Relaxed structures from a DFT study of the gas-phase protolysis WCl5 + CH3CH(CH3)OH → W(CH3CH(CH3)O)Cl4 + HCl

They can include metastable forms and fragments. Learned potentials proposed many of the starting structures.

A free molecule (3 C, 4 Cl, 7 H, 1 O and 1 W atoms, doublet), relaxed in ωB97X-D3(BJ):
16
pbc="F F F"
W 0.685 -1.311 1.695
C -1.373 1.554 -0.53
H -0.746 2.402 -0.216
H -2.198 1.436 0.188
H -1.8 1.781 -1.519
C -0.55 0.284 -0.619
H -1.177 -0.58 -0.891
C 0.656 0.372 -1.536
H 1.21 -0.579 -1.541
H 1.328 1.182 -1.214
H 0.321 0.58 -2.563
O -0.077 -0.027 0.724
Cl -0.108 -2.937 0.232
Cl -0.544 -2.27 3.334
Cl 1.593 0.113 3.271
Cl 2.779 -2.001 1.185

The reactants' complex (3 C, 5 Cl, 8 H, 1 O and 1 W atoms, doublet), relaxed in ωB97X-D3(BJ):
18
pbc="F F F"
W 0.993 1.936 0.966
Cl -0.974 2.736 1.922
Cl 2.299 3.418 2.031
Cl 2.772 0.94 -0.135
Cl 1.106 0.325 2.592
Cl 0.572 3.172 -0.895
C -1.171 -1.744 0.364
H -2.184 -1.498 0.001
H -0.988 -2.806 0.144
H -1.133 -1.606 1.455
C -0.123 -0.891 -0.325
H 0.873 -1.11 0.081
C -0.108 -0.996 -1.838
H 0.648 -0.318 -2.259
H -1.092 -0.738 -2.261
H 0.141 -2.026 -2.137
O -0.353 0.514 0.033
H -1.278 0.69 0.261
